Relaxed structures: P63/mmc Tm(10-11) on P-31m Li2ZrF6(10-10)

3 cells of Tm(10-11) on 3 of Li2ZrF6(10-10), with [11-2-3] along [1-213]; the film is strained by +3.2% and −1.9% in the plane and −0.6% along its normal. The learned potential PET-MAD placed the film on the substrate, for up to three pairs of terminations. DFT then relaxed up to 6 Å on each side of the interface, with the rest of the substrate held and the rest of the film rigid, and the same atoms of each slab alone.

The interface (F90Li30Tm30Zr15), relaxed in r2SCAN+rVV10:
165
Lattice="4.6105 4.9053 0 -9.2211 4.9053 0 0 0 48" pbc="T T F"
F -5.839 3.938 7.145
F -1.228 3.938 7.145
F 3.382 3.938 7.145
F -8 5.87 7.145
F -3.39 5.87 7.145
F 1.221 5.87 7.145
Li -4.612 2.456 7.309
Li -0.001 2.456 7.309
Li -4.612 7.361 7.309
Zr -6.917 4.907 8.538
Zr -2.307 4.907 8.538
Zr 2.304 4.907 8.538
F -1.072 1.601 8.567
F -3.542 3.304 8.57
F 1.069 3.304 8.57
F -5.682 6.506 8.567
F -1.072 6.506 8.567
F -3.542 8.21 8.57
Li -4.611 2.457 10.037
Li -0.001 2.457 10.037
F -5.737 4.094 9.979
F -1.127 4.094 9.979
F 3.484 4.094 9.979
F -8.097 5.714 9.979
F -3.486 5.714 9.979
F 1.124 5.714 9.979
Li -4.611 7.362 10.037
F -1.122 1.637 11.427
F -3.489 3.268 11.426
F 1.121 3.268 11.426
Li -4.612 4.905 11.42
Li -0.001 4.905 11.42
Li 4.609 4.905 11.42
F -5.732 6.542 11.427
F -1.122 6.542 11.427
F -3.489 8.173 11.426
Zr -2.305 2.453 12.851
Zr 2.305 2.453 12.851
F -5.725 4.089 12.851
F -1.115 4.089 12.851
F 3.496 4.089 12.851
F -8.106 5.722 12.851
F -3.496 5.722 12.851
F 1.115 5.722 12.851
Zr -2.305 7.358 12.851
Li 0 0 14.267
F -1.115 1.635 14.268
F -3.496 3.271 14.268
F 1.115 3.271 14.268
Li -4.61 4.905 14.267
Li 0 4.905 14.267
F -5.725 6.54 14.268
F -1.115 6.54 14.268
F -3.496 8.176 14.268
Li -4.611 2.453 15.683
Li 0 2.453 15.683
F -5.725 4.087 15.682
F -1.115 4.087 15.682
F 3.496 4.087 15.682
F -8.106 5.723 15.682
F -3.496 5.723 15.682
F 1.115 5.723 15.682
Li -4.611 7.358 15.683
F -1.115 1.636 17.099
F -3.496 3.269 17.099
F 1.115 3.269 17.099
Zr -6.916 4.905 17.099
Zr -2.305 4.905 17.099
Zr 2.305 4.905 17.099
F -5.725 6.542 17.099
F -1.115 6.542 17.099
F -3.496 8.174 17.099
Li -4.61 2.453 18.515
Li 0 2.453 18.515
F -5.725 4.087 18.517
F -1.115 4.087 18.517
F 3.496 4.087 18.517
F -8.106 5.723 18.517
F -3.496 5.723 18.517
F 1.115 5.723 18.517
Li -4.611 7.358 18.515
Li 0 0 19.931
F -1.115 1.635 19.93
F -3.496 3.271 19.93
F 1.115 3.271 19.93
Li -4.61 4.905 19.931
Li 0 4.905 19.931
F -5.725 6.54 19.93
F -1.115 6.54 19.93
F -3.496 8.176 19.93
Zr -2.305 2.453 21.347
Zr 2.305 2.453 21.347
F -5.725 4.089 21.347
F -1.115 4.089 21.347
F 3.496 4.089 21.347
F -8.106 5.722 21.347
F -3.496 5.722 21.347
F 1.115 5.722 21.347
Zr -2.305 7.358 21.347
F -1.101 1.624 22.747
F -5.718 6.553 22.742
F -3.498 3.26 22.78
F 1.136 3.271 22.783
Li -9.094 4.934 22.84
Li -4.747 4.883 22.844
Li 0.018 4.906 22.768
F -1.131 6.545 22.796
F -3.458 8.192 22.774
Li 0.066 2.386 24.125
F -3.502 5.766 24.132
Li -4.567 7.394 24.147
F -1.11 4.042 24.156
F 3.552 4.085 24.184
F 1.11 5.685 24.237
Li -0.087 7.383 24.213
F -5.689 4.121 24.415
F -8.102 5.729 24.381
F -1.226 1.682 25.515
Zr -2.383 4.842 25.483
F -5.726 6.622 25.471
F -3.452 3.139 25.572
F 1.03 3.363 25.612
Zr 2.368 4.862 25.578
F -1.058 6.334 25.731
F -3.443 8.197 25.761
Zr -6.879 4.984 25.958
Li -0.197 2.602 26.707
Li -4.647 7.27 26.8
Li 0.135 7.184 26.934
F 0.797 1.127 27.018
F -3.545 5.595 27.006
F -5.485 3.794 27.052
F -1.438 3.916 27.129
F 3.452 4.03 27.132
F 1.295 5.661 27.195
Tm -4.922 4.944 28.896
Tm 1.328 1.488 29.109
Tm -1.717 3.567 29.334
Tm 1.086 5.388 29.459
Tm -5.247 8.523 29.471
Tm -2.138 7.091 29.654
Tm -1.129 1.265 31.677
Tm -4.147 2.945 31.659
Tm -7.292 4.553 31.774
Tm -4.4 6.382 32.03
Tm 1.748 3.173 32.062
Tm -1.241 4.901 32.198
Tm 1.186 5.684 34.337
Tm -1.888 7.319 34.337
Tm -4.961 8.954 34.337
Tm -0.471 2.597 34.776
Tm -3.545 4.232 34.776
Tm -6.619 5.867 34.776
Tm 1.982 3.485 37.166
Tm -1.092 5.12 37.166
Tm -4.165 6.755 37.166
Tm 0.338 0.423 37.619
Tm -2.736 2.058 37.619
Tm -5.809 3.693 37.619
Tm -0.272 2.954 39.854
Tm -3.346 4.589 39.854
Tm -6.42 6.224 39.854
Tm 2.693 4.803 40.234
Tm -0.38 6.438 40.234
Tm -3.454 8.073 40.234

The strained slab of P63/mmc Tm(10-11) alone (Tm30), relaxed in r2SCAN+rVV10:
30
Lattice="4.6105 4.9053 0 -9.2211 4.9053 0 0 0 25.6" pbc="T T F"
Tm 1.256 1.85 7.425
Tm -1.816 3.487 7.429
Tm -4.891 5.121 7.429
Tm 1.102 5.258 7.76
Tm -1.972 6.893 7.762
Tm -5.045 8.527 7.763
Tm -1.045 1.244 9.909
Tm -4.118 2.88 9.909
Tm -7.191 4.515 9.91
Tm 1.928 3.109 10.355
Tm -1.143 4.746 10.357
Tm -4.217 6.381 10.358
Tm 1.311 5.624 12.591
Tm -1.763 7.259 12.591
Tm -4.837 8.894 12.591
Tm -0.346 2.536 13.03
Tm -3.42 4.171 13.03
Tm -6.494 5.806 13.03
Tm 2.107 3.424 15.42
Tm -0.967 5.059 15.42
Tm -4.04 6.694 15.42
Tm -2.611 1.997 15.873
Tm -5.684 3.632 15.873
Tm -8.758 5.267 15.873
Tm -0.148 2.893 18.108
Tm -3.221 4.528 18.108
Tm -6.295 6.163 18.108
Tm 2.818 4.742 18.489
Tm -0.255 6.378 18.489
Tm -3.329 8.013 18.489
